Relaxed surfaces of CaNi6Zn6 (Immm)

Miller indices refer to the conventional cell with roughly a = 5.0 Å, b = 8.3 Å, c = 8.6 Å. A slab's termination, or an adsorbate's site, needn't be the most stable one. Unless it was free, the lattice is the bulk crystal's, which may come from another functional.

A (010) slab (3 Ca, 18 Ni and 18 Zn atoms), relaxed in r2SCAN with the first 13 atoms held:
39
Lattice="4.9127 0 0 0 8.5028 0 0 0 26.0286" pbc="T T F"
Zn 2.456 1.279 11.615
Zn 0 2.551 11.615
Ca 2.456 4.251 11.615
Zn 0 5.952 11.615
Zn 2.456 7.223 11.615
Zn 0 0 12.922
Ni 0 4.251 13.555
Ni 1.228 2.126 13.668
Ni 3.685 2.126 13.668
Ni 1.228 6.377 13.668
Ni 3.685 6.377 13.668
Ni 2.456 0 13.78
Zn 2.456 4.251 14.413
Ca 0 0 7.345
Zn 2.456 1.853 7.543
Zn 2.456 6.65 7.543
Zn 0 2.985 7.639
Zn 0 5.517 7.639
Zn 2.456 4.251 8.763
Ni 2.456 0 9.395
Ni 1.234 2.116 9.588
Ni 3.679 2.116 9.588
Ni 1.234 6.387 9.588
Ni 3.679 6.387 9.588
Ni 0 4.251 9.74
Zn 0 0 10.223
Ca 0 0 15.73
Zn 2.456 1.679 15.719
Zn 0 2.965 15.693
Zn 0 5.538 15.693
Zn 2.456 6.824 15.719
Ni 2.456 0 17.634
Ni 1.202 2.097 17.709
Ni 3.711 2.097 17.709
Ni 0 4.251 17.722
Ni 1.202 6.406 17.709
Ni 3.711 6.406 17.709
Zn 2.456 4.251 17.814
Zn 0 0 18.495

A (101) slab (3 Ca, 18 Ni and 18 Zn atoms), relaxed in r2SCAN with the first 13 atoms held:
39
Lattice="6.4 0 0 -1.1338 6.2988 0 0 0 26.505" pbc="T T F"
Zn 4.328 1.733 11.764
Zn 0.841 4.648 11.974
Ni 2.257 0.788 12.614
Ni 0.302 2.277 12.614
Ni 4.89 3.938 12.614
Ni 3.079 5.599 12.614
Zn 2.54 3.227 13.254
Zn -0.947 6.143 13.465
Ni 1.315 1.576 14.741
Ca 4.515 1.576 14.741
Zn -0.091 3.723 14.741
Ni 3.948 4.726 14.741
Zn 1.586 5.728 14.741
Zn 6.396 0.003 7.615
Zn 2.628 3.154 7.889
Ni 2.187 0.789 8.488
Ni 0.378 2.305 8.481
Ni 4.877 4.007 8.488
Ni 3.065 5.519 8.481
Zn 4.452 1.629 8.852
Zn 0.804 4.679 8.864
Ca 6.385 0.013 10.51
Ni -0.559 3.174 10.478
Ni 2.044 6.286 10.478
Zn 1.782 2.172 10.561
Zn 3.445 4.16 10.561
Zn 2.461 3.293 16.047
Zn -1.032 6.213 16.178
Ni 2.352 0.892 16.855
Ni 0.366 2.374 16.851
Ni 4.805 3.826 16.855
Ni 2.994 5.518 16.851
Zn 0.662 4.797 17.495
Zn 4.714 1.409 17.789
Zn 0.833 0.953 18.822
Zn 4.476 5.31 18.822
Ni -0.534 3.204 18.896
Ni 2.018 6.257 18.896
Ca 2.646 3.139 19.134

A (001) slab (3 Ca, 18 Ni and 18 Zn atoms), relaxed in r2SCAN with the first 13 atoms held:
39
Lattice="4.9127 0 0 0 8.2103 0 0 0 26.4949" pbc="T T F"
Zn 2.456 1.307 11.761
Ni 0 2.165 11.761
Ca 2.456 4.105 11.761
Ni 0 6.045 11.761
Zn 2.456 6.903 11.761
Zn 0 0 13.041
Zn 0 4.105 13.462
Ni 1.228 2.053 13.887
Ni 3.685 2.053 13.887
Ni 1.228 6.158 13.887
Ni 3.685 6.158 13.887
Zn 2.456 0 14.312
Zn 2.456 4.105 14.733
Ca 0 0 7.305
Ni 2.456 1.938 7.623
Ni 2.456 6.272 7.623
Zn 0 2.836 7.668
Zn 0 5.374 7.668
Zn 2.456 4.105 8.664
Zn 2.456 0 9.153
Ni 1.237 2.047 9.659
Ni 3.676 2.047 9.659
Ni 1.237 6.163 9.659
Ni 3.676 6.163 9.659
Zn 0 4.105 10.145
Zn 0 0 10.446
Zn 0 2.806 15.948
Zn 0 5.404 15.948
Ca 0 0 16.024
Ni 2.456 1.955 16.013
Ni 2.456 6.256 16.013
Zn 2.456 4.105 17.538
Zn 2.456 0 17.838
Ni 1.185 2.037 18.011
Ni 3.728 2.037 18.011
Ni 1.185 6.173 18.011
Ni 3.728 6.173 18.011
Zn 0 4.105 18.566
Zn 0 0 18.893

A (011) slab (2 Ca, 12 Ni and 12 Zn atoms), relaxed in r2SCAN with the first 11 atoms held:
26
Lattice="4.9127 0 0 2.4563 5.9099 0 0 0 25.6514" pbc="T T F"
Ni 2.456 1.348 10.839
Zn 4.913 4.687 11.054
Ca 0 0 12.235
Ni 1.228 2.955 12.235
Ni 3.685 2.955 12.235
Zn 2.456 1.223 13.416
Ni 4.913 4.562 13.631
Zn 2.456 3.966 14.248
Zn 4.913 2.138 14.3
Ni 1.228 0.103 15.188
Ni 3.685 0.103 15.188
Zn 4.913 1.184 7.641
Ni 2.456 4.256 7.905
Zn 4.913 4.011 8.084
Zn 2.456 1.86 8.337
Ni 3.667 5.815 9.284
Ni 6.158 5.815 9.284
Zn 2.456 3.735 10.204
Zn 4.913 1.976 10.251
Zn 2.456 2.043 16.144
Zn 4.913 4.032 16.072
Ni 4.913 1.559 16.737
Zn 2.456 4.929 16.979
Ni 3.681 3.14 17.98
Ni 6.144 3.14 17.98
Ca 2.456 0.202 18.367

A (110) slab (3 Ca, 18 Ni and 18 Zn atoms), relaxed in r2SCAN with the first 13 atoms held:
39
Lattice="6.4 0 0 0.7517 6.3557 0 0 0 26.5553" pbc="T T F"
Zn 2.54 0.546 11.726
Ni 4.89 1.502 11.726
Zn 0.841 2.459 11.726
Ni 2.066 4.68 11.726
Ca 5.266 4.68 11.726
Ni 3.079 2.736 12.837
Zn 7.061 6.275 13.162
Ni 3.948 0.664 13.833
Zn 5.453 2.571 13.833
Ni 1.123 3.842 13.833
Zn 3.194 5.113 13.833
Zn 1.586 1.409 14.504
Ni 5.568 4.948 14.83
Ca 6.964 6.188 7.172
Ni 3.147 0.05 7.631
Zn 4.375 2.19 7.644
Ni 0.419 3.12 7.631
Zn 2.689 4.088 7.644
Ni 4.954 4.403 8.595
Zn 1.681 1.494 8.911
Zn 4.444 0.375 9.603
Ni 5.834 2.378 9.649
Zn 0.895 4.369 9.603
Ni 3.047 5.514 9.649
Zn 3.436 3.054 10.316
Ni 0.316 0.281 10.634
Zn 5.38 0.788 15.874
Ni 6.589 3.023 15.949
Zn 1.415 5.25 15.874
Ni 3.776 6.188 15.949
Ca 3.373 2.998 15.966
Ni 1.236 1.098 17.037
Zn 5.204 4.625 17.443
Ni 5.514 2.132 17.91
Ni 2.765 5.226 17.91
Zn 3.513 0.791 18.177
Zn 1.198 3.396 18.177
Zn 7.002 6.222 18.536
Ni 3.578 3.18 18.684

A (010) slab (6 Ca, 36 Ni and 36 Zn atoms), relaxed in r2SCAN:
78
Lattice="4.9127 0 0 0 17.0057 0 0 0 27.3354" pbc="T T F"
Ca 0 -0.001 7.326
Zn 2.456 15.109 7.52
Zn 2.456 1.891 7.554
Zn 0 3.041 7.689
Zn 0 13.96 7.652
Zn 2.456 4.306 8.802
Zn 2.456 12.693 8.757
Ni 2.456 0 9.354
Zn 0 8.495 9.53
Ni 1.229 2.152 9.593
Ni 3.684 2.152 9.593
Ni 2.456 8.492 9.637
Ni 1.265 10.626 9.639
Ni 3.647 10.626 9.639
Ni 1.23 14.853 9.558
Ni 3.683 14.853 9.558
Ni 0 4.32 9.733
Ni 1.263 6.366 9.678
Ni 3.65 6.366 9.678
Ni 0 12.676 9.69
Zn 0 17.002 10.192
Zn 2.456 1.275 11.593
Zn 0 2.579 11.633
Ca 2.456 4.264 11.623
Zn 0 11.035 11.627
Ca 2.456 12.734 11.574
Zn 0 14.427 11.593
Zn 2.456 15.733 11.566
Zn 0 5.956 11.669
Zn 2.456 7.22 11.691
Zn 2.456 9.776 11.664
Zn 0 8.51 12.94
Zn 0 16.999 12.88
Ni 0 12.757 13.532
Ni 0 4.25 13.603
Ni 1.24 14.873 13.618
Ni 3.673 14.873 13.618
Ni 2.456 0.002 13.732
Ni 1.228 2.126 13.668
Ni 3.685 2.126 13.668
Ni 1.217 6.384 13.717
Ni 3.696 6.384 13.717
Ni 1.228 10.629 13.668
Ni 3.685 10.629 13.668
Ni 2.456 8.5 13.804
Zn 2.456 12.747 14.395
Zn 2.456 4.258 14.455
Zn 0 14.037 15.644
Zn 2.456 1.672 15.702
Zn 0 2.976 15.742
Zn 2.456 6.83 15.742
Zn 2.456 10.223 15.708
Zn 0 11.482 15.671
Zn 2.456 15.302 15.666
Ca 0 16.993 15.713
Zn 0 5.524 15.77
Ca 0 8.523 15.761
Zn 2.456 4.255 17.143
Ni 2.456 8.581 17.645
Ni 2.456 16.937 17.603
Ni 1.227 2.099 17.743
Ni 3.685 2.099 17.743
Ni 1.191 10.631 17.696
Ni 3.722 10.631 17.696
Ni 0 12.765 17.698
Ni 1.193 14.891 17.657
Ni 3.719 14.891 17.657
Ni 1.227 6.404 17.777
Ni 3.686 6.404 17.777
Zn 2.456 12.762 17.806
Ni 0 4.252 17.982
Zn 0 16.951 18.533
Zn 0 8.564 18.579
Zn 2.456 1.21 19.647
Zn 2.456 7.297 19.684
Zn 0 2.36 19.782
Zn 0 6.148 19.815
Ca 2.456 4.253 20.009

A (001) slab (6 Ca, 36 Ni and 36 Zn atoms), relaxed in r2SCAN:
78
Lattice="4.9127 0 0 0 16.4205 0 0 0 27.7743" pbc="T T F"
Ca 0 8.213 7.315
Ni 2.456 6.131 7.642
Zn 0 5.322 7.676
Ni 2.456 10.292 7.655
Zn 0 11.102 7.693
Zn 2.456 3.982 8.727
Zn 2.456 12.439 8.743
Zn 2.456 8.212 9.105
Zn 2.456 16.418 9.192
Ni 1.232 6.159 9.642
Ni 3.681 6.159 9.642
Ni 1.234 10.263 9.659
Ni 3.679 10.263 9.659
Ni 1.271 2.06 9.76
Ni 3.642 2.06 9.76
Ni 1.272 14.36 9.779
Ni 3.641 14.36 9.779
Zn 0 4.084 10.074
Zn 0 12.335 10.092
Zn 0 0 10.242
Zn 0 8.211 10.427
Ca 2.456 4.1 11.745
Ni 0 6.056 11.743
Zn 2.456 6.903 11.745
Zn 2.456 1.291 11.826
Ni 0 2.153 11.765
Zn 2.456 9.519 11.777
Ni 0 10.364 11.759
Ca 2.456 12.318 11.755
Ni 0 14.266 11.784
Zn 2.456 15.12 11.858
Zn 0 0.002 13
Zn 0 8.209 13.025
Zn 0 4.104 13.433
Zn 0 12.316 13.459
Ni 1.228 2.053 13.887
Ni 3.685 2.053 13.887
Ni 1.239 6.155 13.853
Ni 3.674 6.155 13.853
Ni 1.228 10.263 13.887
Ni 3.685 10.263 13.887
Ni 1.218 14.371 13.921
Ni 3.695 14.371 13.921
Zn 2.456 0.001 14.342
Zn 2.456 8.209 14.316
Zn 2.456 12.317 14.75
Zn 2.456 4.103 14.774
Zn 0 2.814 15.949
Zn 0 5.406 15.917
Ca 0 0.005 16.029
Ni 2.456 1.952 16.009
Ni 2.456 6.26 15.99
Ca 0 8.208 16.019
Ni 2.456 10.162 16.015
Zn 0 11.006 15.997
Zn 0 13.623 16.03
Ni 2.456 14.47 16.032
Zn 2.456 12.315 17.347
Zn 2.456 4.105 17.533
Zn 2.456 0.021 17.7
Zn 2.456 8.19 17.682
Ni 1.185 2.045 18.014
Ni 3.727 2.045 18.014
Ni 1.185 6.166 17.995
Ni 3.728 6.166 17.995
Ni 1.223 10.263 18.116
Ni 3.69 10.263 18.116
Ni 1.225 14.366 18.132
Ni 3.688 14.366 18.132
Zn 0 4.108 18.582
Zn 0 12.314 18.669
Zn 0 0.124 19.048
Zn 0 8.086 19.031
Zn 2.456 9.423 20.081
Ni 0 10.233 20.119
Ni 0 14.394 20.133
Zn 2.456 15.204 20.098
Ca 2.456 12.313 20.459
